Relaxed structures from a DFT study of B at the (10-12)[1-210] symmetric tilt grain boundary in hcp Ru

They can include metastable forms and reference structures, such as a clean host or a free molecule. Learned potentials proposed many of the starting structures, and made any amorphous part.

A bicrystal and its third vector (BRu128), relaxed in r2SCAN:
129
Lattice="5.4082 6.3328 -0.0049 -5.4082 6.3328 -0.0049 0 -0.0198 25.4642" pbc="T T T"
Ru 0.001 1.252 0
Ru -2.703 3.843 0.005
Ru 0 3.844 0
Ru 2.706 3.844 0.005
Ru -2.703 7.585 0.001
Ru 0.001 7.586 0.001
Ru 2.705 7.586 0.001
Ru 0.001 10.176 0
Ru -4.055 5.694 1.313
Ru -1.352 5.693 1.315
Ru 1.353 5.693 1.312
Ru 4.058 5.693 1.315
Ru -1.351 2.961 1.957
Ru 1.353 2.964 1.951
Ru -1.351 9.294 1.952
Ru 1.353 9.295 1.952
Ru 0.002 0.966 2.921
Ru -2.704 7.299 2.92
Ru 0 7.299 2.921
Ru 2.706 7.299 2.921
Ru -2.703 4.718 3.449
Ru 0 4.721 3.444
Ru 2.706 4.721 3.449
Ru 0.001 11.051 3.444
Ru -1.351 2.73 4.537
Ru 1.353 2.73 4.531
Ru -1.351 9.063 4.532
Ru 1.353 9.063 4.531
Ru -4.055 6.475 5.018
Ru -1.351 6.471 5.026
Ru 1.353 6.471 5.022
Ru 4.058 6.471 5.026
Ru -2.704 4.457 6.083
Ru 0.003 4.461 6.077
Ru 2.703 4.461 6.082
Ru 0.002 10.79 6.078
Ru 0.003 1.862 6.619
Ru -2.705 8.195 6.619
Ru -0.002 8.191 6.617
Ru 2.708 8.191 6.617
Ru -4.055 6.178 7.68
Ru -1.353 6.182 7.675
Ru 1.353 6.187 7.659
Ru 4.059 6.182 7.675
Ru -1.35 3.591 8.172
Ru 1.353 3.594 8.168
Ru -1.352 9.923 8.168
Ru 1.353 9.926 8.161
Ru 0.003 7.931 9.241
Ru 2.703 7.931 9.24
Ru 0.001 1.595 9.252
Ru -2.703 7.927 9.252
Ru 0.003 5.347 9.776
Ru 2.703 5.347 9.781
Ru -2.702 5.353 9.785
Ru 0 11.686 9.781
Ru 1.353 3.341 10.75
Ru -1.343 3.354 10.745
Ru -1.359 9.687 10.74
Ru 1.353 9.689 10.747
Ru -4.055 6.952 11.406
Ru -1.366 6.996 11.388
Ru 1.353 7.021 11.351
Ru 4.072 6.996 11.388
Ru -0.071 5.053 12.497
Ru 2.777 5.053 12.502
Ru -0.002 2.454 12.716
Ru -2.698 5.069 12.741
Ru -2.7 8.787 12.717
Ru -0.002 8.818 12.72
Ru 2.709 8.818 12.72
Ru -0.004 11.402 12.732
B 1.353 5.042 14.002
Ru -4.055 6.921 14.049
Ru -1.353 6.946 14.036
Ru 4.059 6.946 14.036
Ru 1.353 7.073 14.076
Ru -1.361 3.31 14.706
Ru -1.341 9.643 14.701
Ru 1.353 9.699 14.698
Ru 1.353 3.168 14.772
Ru -2.683 5.317 15.672
Ru -0.01 5.315 15.707
Ru 2.716 5.315 15.712
Ru -0.019 11.65 15.668
Ru -0.012 1.545 16.217
Ru -2.691 7.878 16.217
Ru -0.01 7.904 16.199
Ru 2.716 7.904 16.199
Ru 1.353 3.546 17.324
Ru -1.35 3.561 17.296
Ru -1.352 9.894 17.291
Ru 1.353 9.89 17.291
Ru -4.055 6.141 17.791
Ru -1.353 6.15 17.816
Ru 1.353 6.142 17.798
Ru 4.06 6.15 17.816
Ru -0.001 1.817 18.847
Ru 0.003 8.149 18.839
Ru 2.703 8.149 18.839
Ru -2.701 8.15 18.847
Ru -2.704 4.416 19.388
Ru -0.003 4.419 19.393
Ru 2.709 4.419 19.398
Ru 0.001 10.749 19.383
Ru -4.055 6.433 20.434
Ru -1.351 6.432 20.445
Ru 1.353 6.436 20.442
Ru 4.057 6.432 20.445
Ru -1.353 2.692 20.936
Ru 1.353 2.691 20.934
Ru -1.349 9.024 20.931
Ru 1.353 9.026 20.933
Ru -2.704 4.679 22.026
Ru 0.002 4.677 22.022
Ru 2.704 4.677 22.027
Ru 0.002 11.012 22.021
Ru 0.001 0.924 22.54
Ru -2.703 7.257 22.54
Ru 0.003 7.259 22.546
Ru 2.703 7.259 22.545
Ru -1.35 2.923 23.517
Ru 1.353 2.921 23.513
Ru -1.352 9.256 23.512
Ru 1.353 9.257 23.513
Ru -4.055 5.652 24.159
Ru -1.351 5.655 24.161
Ru 1.353 5.655 24.159
Ru 4.057 5.655 24.161
